Relaxed structures from a DFT study of Cr on Ga's site at the threading screw (c-type) dislocation in GaN (P63mc)

They can include metastable forms and reference structures, such as a clean host or a free molecule. Learned potentials proposed many of the starting structures, and made any amorphous part.

The defect in the dipole's cell (CrGa335N336, net moment 3 μB), relaxed in r2SCAN:
672
Lattice="17.5781 -19.2567 2.5678 20.6375 19.2567 -2.5087 0 0 10.3674" pbc="T T T"
N 15.377 13.297 -1.392
N 16.966 10.533 -1.339
N 23.311 10.561 -1.304
N 24.891 13.329 -1.292
N 20.137 10.552 -1.243
N 18.54 13.315 -1.188
N 21.716 13.324 -1.16
N 23.285 16.094 -0.99
Ga 13.751 8.695 -0.918
Ga 26.522 8.728 -0.888
N 20.106 16.086 -0.946
Ga 15.345 11.449 -0.801
Ga 15.347 5.947 -0.66
Ga 24.929 5.981 -0.678
Ga 16.943 8.7 -0.684
Ga 23.331 8.725 -0.668
Ga 24.923 11.476 -0.733
Ga 20.137 8.716 -0.598
Ga 18.533 11.46 -0.619
Ga 21.729 11.47 -0.597
Ga 16.927 14.21 -0.573
Ga 18.546 5.961 -0.51
Ga 21.739 5.974 -0.513
Ga 20.121 14.213 -0.459
Ga 23.317 14.222 -0.51
N 4.246 3.238 -0.251
Ga 16.959 3.211 -0.328
Ga 20.153 3.221 -0.279
Ga 23.339 3.236 -0.345
Ga 18.507 16.958 -0.238
Ga 21.697 16.965 -0.224
Ga 12.199 0.461 0.019
Ga 15.389 0.467 -0.009
Ga 18.578 0.469 0.003
Ga 21.76 0.48 0.011
Ga 24.931 0.506 -0.017
N 32.82 3.242 0.012
N 7.494 3.227 0.058
N 9.262 0.387 0.233
Ga 2.63 2.287 0.232
Ga 23.39 -2.265 0.381
Ga 5.826 2.285 0.353
Ga 34.456 2.275 0.392
N 28.251 -3.184 0.488
Ga 13.826 -2.282 0.48
N 9.052 5.946 0.501
N 31.23 5.975 0.479
Ga 26.575 -2.24 0.618
Ga 31.265 2.282 0.679
N 29.584 3.227 0.657
N 10.62 8.699 0.694
N 29.655 8.735 0.736
Ga 24.981 -5.019 0.782
N 8.945 -3.144 0.775
N 10.739 3.211 0.806
N 7.427 -5.924 0.918
Ga 12.242 -5.021 0.907
Ga 10.633 -2.243 0.936
Ga 9.05 2.383 0.871
Ga 7.393 5.029 0.871
Ga 32.876 5.036 0.855
N 28.064 5.97 0.931
N 12.223 5.941 0.97
N 13.793 8.694 1.037
Ga 10.649 -7.767 1.14
Ga 26.565 -7.79 1.079
N 31.375 -3.177 1.143
Ga 8.985 7.775 1.148
N 26.485 8.733 1.067
Ga 28.148 -5.01 1.185
N 15.391 11.438 1.153
N 24.897 11.497 1.223
N 5.809 -3.163 1.315
N 26.506 3.169 1.34
Ga 29.711 5.032 1.32
N 15.375 5.918 1.297
N 24.909 5.952 1.278
N 16.966 8.685 1.27
N 23.315 8.72 1.287
N 18.552 11.465 1.335
Ga 29.737 -7.795 1.443
Ga 9.06 -4.983 1.361
N 13.803 3.135 1.436
Ga 10.584 5.021 1.389
N 18.556 5.931 1.445
N 21.735 5.946 1.442
N 20.14 8.706 1.356
N 21.724 11.48 1.356
N 16.972 14.228 1.382
N 23.305 14.253 1.445
Ga 7.475 -7.769 1.497
N 34.508 -3.167 1.519
Ga 29.736 -2.205 1.527
Ga 12.164 7.783 1.535
Ga 28.114 7.806 1.546
N 20.134 14.238 1.494
N 16.977 3.164 1.629
N 23.341 3.18 1.612
Ga 13.755 10.533 1.645
Ga 31.321 -5.043 1.682
N 7.16 -0.371 1.662
N 28.268 0.346 1.707
N 20.16 3.177 1.677
Ga 26.521 10.567 1.715
N 18.542 16.996 1.716
N 21.708 17.002 1.731
Ga 5.872 -5.031 1.783
N 4.159 -0.391 1.806
Ga 28.135 2.281 1.833
Ga 26.535 5.05 1.814
Ga 15.348 7.78 1.838
Ga 24.932 7.808 1.847
Ga 15.368 13.252 1.84
Ga 7.393 -2.253 1.887
N 1.016 -0.409 1.855
N 32.865 -0.372 1.885
N 36.058 -0.409 1.926
N 15.417 0.394 1.947
N 24.993 0.407 1.948
Ga 13.754 5.025 1.866
Ga 16.95 10.524 1.891
Ga 23.332 10.559 1.926
Ga 24.925 13.318 1.935
N 12.252 0.289 1.974
N 18.595 0.417 1.959
N 21.785 0.422 1.969
Ga 18.546 7.789 1.996
Ga 21.74 7.803 2
Ga 20.138 10.546 1.987
Ga 18.538 13.288 2.041
N 29.545 -0.293 2.082
Ga 12.232 2.218 2.052
Ga 16.953 5.04 2.095
Ga 23.343 5.056 2.082
Ga 21.729 13.302 2.068
Ga 4.244 -2.28 2.187
Ga 32.893 -2.294 2.153
N 2.617 2.35 2.188
Ga 20.15 5.049 2.161
Ga 23.317 16.057 2.236
N 15.397 -16.025 2.309
N 18.608 -16.023 2.252
N 17.018 -2.336 2.277
N 20.211 -2.326 2.259
N 23.415 -2.325 2.339
Ga 8.804 0.342 2.308
Ga 15.384 2.287 2.315
Ga 24.949 2.308 2.278
N 5.803 2.379 2.302
Ga 20.122 16.042 2.282
N 13.837 -2.361 2.432
Ga 18.569 2.299 2.395
Ga 21.759 2.306 2.393
N 34.442 2.345 2.35
N 17.002 -13.287 2.504
N 20.212 -13.285 2.51
N 18.614 -5.07 2.483
N 21.812 -5.064 2.532
N 18.609 -10.548 2.605
N 17.011 -7.81 2.629
N 20.213 -7.807 2.615
N 15.419 -5.079 2.583
N 26.648 -2.342 2.597
Ga 2.596 0.461 2.59
Ga 5.714 0.473 2.584
N 13.796 -13.28 2.656
N 23.424 -13.293 2.69
N 15.405 -10.547 2.684
N 21.815 -10.548 2.683
N 25.01 -5.054 2.737
Ga 17.01 -0.453 2.698
Ga 20.19 -0.445 2.7
Ga 23.383 -0.434 2.725
Ga 26.594 -0.428 2.747
Ga 34.475 0.445 2.695
Ga 31.348 0.546 2.698
Ga 37.649 0.453 2.669
N 31.232 2.429 2.665
Ga 17.013 -16.973 2.805
N 13.812 -7.813 2.794
N 23.413 -7.804 2.754
Ga 13.848 -0.459 2.751
N 8.964 2.269 2.827
N 7.422 5.058 2.825
N 32.849 5.085 2.811
N 25.015 -10.556 2.915
N 12.2 -10.533 2.911
N 12.231 -5.089 2.859
N 10.678 -2.422 2.896
N 26.6 -7.806 3.035
Ga 18.618 -3.2 2.976
Ga 21.805 -3.191 3.012
Ga 4.201 3.211 2.976
Ga 15.418 -14.222 3.128
Ga 18.607 -14.221 3.06
Ga 21.792 -14.222 3.147
N 10.608 -7.768 3.098
N 28.2 -5.076 3.142
Ga 15.445 -3.209 3.065
Ga 10.717 -0.535 3.105
N 9.031 7.763 3.106
Ga 17.016 -11.469 3.237
Ga 20.201 -11.466 3.239
Ga 17.028 -5.959 3.202
Ga 20.209 -5.952 3.18
Ga 25.002 -3.17 3.185
Ga 32.878 3.207 3.234
Ga 15.431 -8.716 3.341
Ga 18.614 -8.712 3.255
Ga 21.796 -8.709 3.321
Ga 23.39 -5.945 3.308
N 9.007 -4.99 3.322
Ga 7.377 3.177 3.27
N 29.632 5.036 3.281
Ga 13.83 -11.462 3.389
Ga 23.383 -11.471 3.401
N 29.785 -7.804 3.401
Ga 13.853 -5.971 3.382
Ga 12.302 -3.239 3.363
N 10.628 4.969 3.351
Ga 24.973 -8.717 3.536
N 7.431 -7.753 3.455
N 29.931 -2.498 3.478
N 12.205 7.75 3.493
N 28.067 7.797 3.503
Ga 12.238 -8.7 3.57
Ga 26.554 -5.959 3.604
N 31.415 -5.094 3.632
N 13.79 10.527 3.601
Ga 10.65 -11.46 3.683
Ga 10.653 -5.931 3.725
N 5.841 -4.98 3.742
Ga 28.188 -3.246 3.698
Ga 8.98 5.922 3.725
Ga 31.289 5.949 3.704
N 26.486 10.565 3.671
N 7.426 -2.172 3.846
N 27.965 2.235 3.797
N 13.798 4.984 3.824
N 26.467 5.036 3.77
N 15.378 7.762 3.793
N 24.897 7.8 3.802
N 16.965 10.534 3.845
N 15.376 13.3 3.793
Ga 9.062 -8.692 3.901
Ga 28.149 -8.718 3.867
Ga 29.628 3.21 3.882
N 18.554 7.779 3.949
Ga 10.573 8.695 3.921
N 20.136 10.553 3.941
N 23.311 10.562 3.88
N 24.891 13.329 3.892
Ga 29.746 -5.974 4.033
Ga 9.077 -3.164 3.979
N 12.244 2.176 3.997
Ga 10.567 3.136 3.998
N 16.97 5.011 4.05
N 23.309 5.036 4.035
N 21.726 7.794 3.953
Ga 29.701 8.722 3.963
N 18.539 13.317 3.996
N 21.716 13.325 4.024
Ga 7.475 -5.929 4.145
N 32.983 -2.263 4.102
N 4.25 -2.233 4.143
Ga 29.728 -0.724 4.14
N 20.143 5.026 4.114
N 24.877 2.277 4.23
Ga 12.155 5.929 4.197
Ga 28.107 5.973 4.161
N 20.108 16.086 4.239
N 23.286 16.094 4.194
N 15.386 2.246 4.269
N 18.563 2.264 4.349
N 21.732 2.274 4.347
Ga 13.75 8.697 4.265
Ga 26.521 8.728 4.296
Ga 31.393 -3.313 4.395
Ga 15.344 11.452 4.383
Ga 5.892 -3.176 4.539
N 2.64 0.501 4.542
N 5.846 0.534 4.516
Ga 15.346 5.948 4.524
Ga 24.926 5.982 4.506
Ga 16.942 8.702 4.499
Ga 23.33 8.726 4.516
Ga 24.923 11.476 4.451
N 34.492 0.486 4.648
N 37.669 0.492 4.623
Ga 26.512 3.244 4.564
Ga 20.136 8.717 4.585
Ga 18.532 11.461 4.565
Ga 21.728 11.47 4.587
Ga 16.925 14.213 4.613
Ga 34.517 -3.228 4.748
N 13.778 -0.508 4.707
N 16.98 -0.49 4.653
N 20.162 -0.483 4.654
N 23.318 -0.481 4.678
N 26.405 -0.484 4.71
N 31.301 0.408 4.665
Ga 13.745 3.198 4.659
Ga 18.544 5.962 4.674
Ga 21.736 5.976 4.671
Ga 20.121 14.214 4.725
Ga 23.316 14.222 4.674
N 17.003 -16.916 4.761
Ga 23.33 3.24 4.838
N 18.6 -3.226 4.931
Ga 7.504 -0.404 4.901
Ga 28.013 0.493 4.94
N 4.247 3.238 4.933
Ga 16.956 3.212 4.855
Ga 20.148 3.223 4.905
Ga 18.508 16.959 4.947
N 18.603 -14.175 5.014
N 15.393 -3.231 5.022
N 21.803 -3.224 4.968
Ga 4.254 -0.45 5.039
Ga 21.697 16.965 4.96
N 15.404 -14.179 5.083
N 21.8 -14.169 5.1
N 20.211 -5.965 5.135
N 25.008 -3.224 5.144
Ga 1.053 -0.461 5.083
Ga 32.892 -0.501 5.083
N 10.464 -0.406 5.086
N 17.005 -11.441 5.191
N 20.207 -11.439 5.192
N 18.609 -8.703 5.209
N 17.005 -5.966 5.156
Ga 36.083 -0.474 5.151
Ga 12.198 0.461 5.203
Ga 15.387 0.467 5.174
Ga 18.571 0.47 5.187
Ga 21.742 0.481 5.195
Ga 24.883 0.51 5.174
N 7.494 3.227 5.241
N 32.817 3.217 5.193
N 13.804 -11.438 5.344
N 15.404 -8.702 5.295
N 21.813 -8.707 5.275
N 13.795 -5.961 5.339
N 23.416 -5.968 5.265
N 12.166 -3.204 5.326
N 23.409 -11.453 5.355
N 9.262 0.387 5.417
Ga 2.631 2.287 5.416
Ga 15.416 -16.057 5.535
Ga 18.6 -16.05 5.48
N 12.198 -8.699 5.527
N 25.012 -8.724 5.493
Ga 17.008 -2.283 5.506
Ga 20.195 -2.279 5.487
Ga 5.827 2.285 5.536
N 10.607 -11.46 5.64
N 26.611 -5.969 5.562
Ga 23.379 -2.266 5.564
Ga 34.462 2.264 5.574
Ga 17.012 -13.301 5.732
Ga 20.194 -13.297 5.739
N 10.589 -5.932 5.685
Ga 18.611 -5.034 5.713
N 28.225 -3.194 5.652
Ga 13.825 -2.282 5.664
N 9.052 5.946 5.684
N 31.23 5.964 5.662
Ga 18.607 -10.544 5.836
N 28.197 -8.731 5.825
Ga 20.204 -7.788 5.845
Ga 15.426 -5.037 5.813
Ga 21.796 -5.03 5.76
Ga 26.55 -2.249 5.794
Ga 31.262 2.244 5.824
N 29.583 3.198 5.834
Ga 13.833 -13.296 5.883
Ga 23.376 -13.305 5.916
Ga 15.424 -10.544 5.914
Ga 21.792 -10.545 5.912
N 9.018 -8.697 5.857
Ga 17.018 -7.789 5.86
N 10.619 8.699 5.877
N 29.655 8.731 5.92
Ga 13.832 -7.789 6.025
Ga 23.388 -7.79 5.982
N 29.787 -5.956 5.99
Ga 24.974 -5.024 5.965
N 8.945 -3.144 5.958
N 10.739 3.211 5.989
Ga 32.873 5.023 6.037
Ga 24.977 -10.559 6.142
Ga 12.237 -10.541 6.138
N 7.427 -5.924 6.102
Ga 12.242 -5.021 6.091
Ga 10.632 -2.243 6.12
Ga 9.05 2.383 6.055
Ga 7.393 5.029 6.055
N 28.068 5.961 6.116
N 12.223 5.941 6.154
N 13.793 8.696 6.221
Ga 10.648 -7.768 6.324
Ga 26.563 -7.792 6.262
N 31.38 -3.165 6.327
Ga 8.985 7.774 6.332
N 26.486 8.73 6.252
N 15.388 11.441 6.336
Ga 28.136 -5.016 6.371
N 24.897 11.496 6.407
Ga 9.06 -4.983 6.545
N 5.809 -3.164 6.498
N 26.502 3.165 6.522
Ga 29.715 5.015 6.499
N 15.374 5.919 6.481
N 24.909 5.951 6.462
N 16.965 8.687 6.454
N 20.139 8.708 6.539
N 23.315 8.72 6.47
N 18.549 11.469 6.519
N 21.723 11.481 6.54
Ga 29.737 -7.793 6.628
N 13.803 3.135 6.62
Ga 10.584 5.021 6.573
N 18.555 5.932 6.629
N 21.734 5.946 6.626
N 16.964 14.236 6.567
N 23.303 14.253 6.629
Ga 7.475 -7.769 6.681
N 34.508 -3.162 6.708
Ga 29.7 -2.25 6.696
Ga 12.164 7.783 6.718
Ga 28.115 7.8 6.729
N 20.13 14.24 6.679
N 7.161 -0.371 6.846
N 16.976 3.164 6.813
N 23.339 3.18 6.796
Ga 13.753 10.535 6.828
Ga 31.321 -5.035 6.865
N 28.219 0.334 6.933
N 20.159 3.177 6.861
Ga 26.521 10.565 6.899
N 18.529 16.999 6.901
N 21.702 17.002 6.915
Ga 5.872 -5.031 6.967
N 1.02 -0.409 7.039
N 4.161 -0.391 6.99
Ga 28.133 2.286 7.036
Ga 13.753 5.025 7.05
Ga 26.534 5.048 6.999
Ga 15.347 7.781 7.021
Ga 24.932 7.807 7.031
Ga 15.361 13.256 7.024
Ga 7.393 -2.253 7.071
N 32.89 -0.359 7.06
N 36.067 -0.408 7.11
N 15.416 0.394 7.13
N 18.592 0.417 7.143
N 24.978 0.408 7.139
Ga 16.948 10.527 7.075
Ga 23.332 10.559 7.109
Ga 24.924 13.318 7.119
N 12.251 0.288 7.158
N 21.779 0.423 7.154
Ga 12.232 2.218 7.236
Ga 18.546 7.79 7.179
Ga 21.739 7.804 7.184
Ga 20.136 10.548 7.171
Ga 18.532 13.293 7.224
Ga 32.889 -2.284 7.338
N 29.492 -0.329 7.3
Ga 16.953 5.04 7.279
Ga 20.149 5.05 7.345
Ga 23.342 5.056 7.266
Ga 21.727 13.304 7.252
N 18.609 -16.023 7.435
Ga 4.244 -2.28 7.371
N 20.206 -2.326 7.443
N 2.619 2.351 7.372
Ga 23.314 16.058 7.42
N 15.398 -16.027 7.492
N 17.016 -2.336 7.46
N 23.404 -2.325 7.523
Ga 8.804 0.342 7.492
Ga 15.384 2.287 7.499
Ga 24.947 2.309 7.464
N 34.452 2.349 7.534
N 5.804 2.379 7.486
Ga 20.113 16.045 7.466
N 13.836 -2.361 7.616
Ga 18.568 2.299 7.579
Ga 21.758 2.307 7.577
N 17.001 -13.288 7.687
N 20.211 -13.286 7.694
N 18.612 -5.071 7.667
N 21.808 -5.065 7.715
N 13.792 -13.288 7.84
N 18.608 -10.549 7.789
N 17.01 -7.812 7.813
N 20.211 -7.808 7.799
N 15.418 -5.079 7.767
N 26.619 -2.351 7.769
Ga 2.598 0.461 7.774
Ga 5.715 0.473 7.768
N 31.254 2.439 7.82
N 23.424 -13.293 7.874
N 15.403 -10.55 7.868
N 21.814 -10.549 7.866
N 23.41 -7.806 7.937
N 25 -5.059 7.921
Ga 13.847 -0.459 7.935
Ga 17.009 -0.453 7.882
Ga 20.187 -0.445 7.885
Ga 23.375 -0.435 7.912
Ga 26.573 -0.441 7.94
Ga 34.491 0.449 7.88
Ga 37.655 0.454 7.854
Ga 31.41 0.582 7.888
Ga 17.015 -16.973 7.987
N 13.811 -7.814 7.978
N 12.23 -5.09 8.043
N 8.964 2.269 8.011
N 7.422 5.058 8.009
N 32.854 5.092 7.991
N 25.014 -10.558 8.098
N 12.199 -10.537 8.094
N 10.677 -2.422 8.08
Ga 18.607 -14.221 8.244
N 26.595 -7.812 8.218
Ga 15.444 -3.209 8.249
Ga 18.615 -3.201 8.16
Ga 21.798 -3.192 8.196
Ga 4.202 3.211 8.159
Ga 15.418 -14.225 8.311
Ga 21.792 -14.222 8.33
N 10.607 -7.77 8.282
N 28.176 -5.081 8.327
Ga 10.717 -0.535 8.289
N 9.031 7.763 8.29
Ga 17.016 -11.47 8.421
Ga 20.201 -11.467 8.423
Ga 18.612 -8.713 8.439
Ga 17.027 -5.96 8.386
Ga 20.206 -5.953 8.364
Ga 24.985 -3.176 8.369
Ga 32.891 3.218 8.419
Ga 15.43 -8.718 8.525
Ga 21.794 -8.71 8.505
Ga 23.384 -5.948 8.493
N 9.007 -4.991 8.506
Ga 12.301 -3.24 8.547
Ga 7.377 3.177 8.454
N 10.629 4.969 8.534
N 29.643 5.038 8.459
Ga 13.828 -11.467 8.572
Ga 23.382 -11.472 8.585
N 7.431 -7.754 8.638
N 29.782 -7.802 8.584
Ga 13.852 -5.973 8.566
N 29.857 -2.55 8.619
Ga 24.969 -8.72 8.72
N 12.205 7.749 8.677
N 28.07 7.796 8.685
Ga 12.237 -8.703 8.753
Ga 26.543 -5.968 8.789
N 31.407 -5.09 8.814
N 13.79 10.525 8.785
Ga 10.65 -11.467 8.866
Ga 10.653 -5.932 8.909
N 5.84 -4.98 8.925
Ga 28.139 -3.243 8.886
Ga 8.98 5.922 8.909
Ga 31.293 5.954 8.888
N 26.486 10.564 8.854
N 7.425 -2.172 9.03
N 27.99 2.252 8.978
N 13.799 4.984 9.008
N 26.471 5.034 8.954
N 15.379 7.761 8.977
N 24.898 7.799 8.985
Ga 9.062 -8.694 9.085
Ga 28.147 -8.719 9.051
Ga 29.642 3.221 9.078
N 18.555 7.778 9.133
N 21.727 7.792 9.137
Ga 10.573 8.695 9.105
Ga 29.702 8.723 9.147
Ga 29.734 -5.97 9.211
Ga 9.076 -3.165 9.163
Cr 29.969 -0.739 9.193
N 12.245 2.176 9.181
Ga 10.567 3.136 9.182
N 16.971 5.01 9.234
N 23.313 5.034 9.219
Ga 7.474 -5.93 9.329
N 4.247 -2.233 9.327
N 32.947 -2.245 9.291
N 20.145 5.025 9.298
Ga 28.111 5.972 9.343
N 24.892 2.276 9.415
Ga 12.156 5.929 9.381
N 15.388 2.246 9.453
N 18.566 2.264 9.533
N 21.739 2.272 9.531
Ga 31.352 -3.311 9.574
Ga 5.891 -3.176 9.723
N 2.637 0.5 9.727
N 5.844 0.533 9.7
Ga 26.527 3.24 9.749
N 16.985 -0.49 9.837
N 20.173 -0.481 9.839
N 34.469 0.491 9.835
N 37.659 0.492 9.808
Ga 13.747 3.198 9.842
N 17.007 -16.916 9.945
Ga 34.496 -3.217 9.929
N 13.78 -0.508 9.891
N 23.347 -0.477 9.866
N 26.48 -0.476 9.893
N 31.251 0.513 9.929
N 18.604 -3.225 10.115
Ga 7.503 -0.404 10.085
Ga 28.148 0.462 10.069
N 18.604 -14.174 10.198
N 15.395 -3.23 10.205
N 21.811 -3.221 10.153
Ga 4.252 -0.45 10.223
N 15.407 -14.176 10.266
N 21.801 -14.168 10.284
N 17.007 -5.965 10.34
N 20.213 -5.963 10.319
N 25.026 -3.217 10.331
Ga 1.047 -0.461 10.267
Ga 32.858 -0.472 10.289
Ga 36.069 -0.471 10.336
N 10.464 -0.406 10.27
N 17.007 -11.44 10.374
N 20.208 -11.438 10.376
N 18.61 -8.702 10.392
N 23.42 -5.965 10.45
N 23.41 -11.452 10.539
N 13.806 -11.435 10.526
N 15.405 -8.701 10.479
N 21.815 -8.705 10.459
N 13.796 -5.96 10.523
N 12.167 -3.204 10.51
Ga 15.423 -16.054 10.719
Ga 18.603 -16.049 10.664
N 12.199 -8.697 10.71
N 25.014 -8.723 10.677
N 26.616 -5.966 10.748
Ga 17.011 -2.283 10.689
Ga 20.2 -2.278 10.671
N 10.609 -11.457 10.822
Ga 17.014 -13.299 10.916
Ga 20.195 -13.296 10.923
N 10.589 -5.932 10.868
Ga 18.612 -5.033 10.897
Ga 21.799 -5.029 10.945
Ga 18.608 -10.543 11.019
N 9.019 -8.696 11.041
N 28.197 -8.733 11.008
Ga 17.019 -7.788 11.043
Ga 20.205 -7.787 11.029
Ga 15.427 -5.036 10.997
Ga 13.837 -13.292 11.067
Ga 23.377 -13.304 11.1
Ga 15.426 -10.542 11.098
Ga 21.793 -10.544 11.096
Ga 13.833 -7.788 11.208
Ga 23.39 -7.788 11.166
N 29.79 -5.961 11.17
Ga 24.978 -10.558 11.327
Ga 12.239 -10.539 11.321
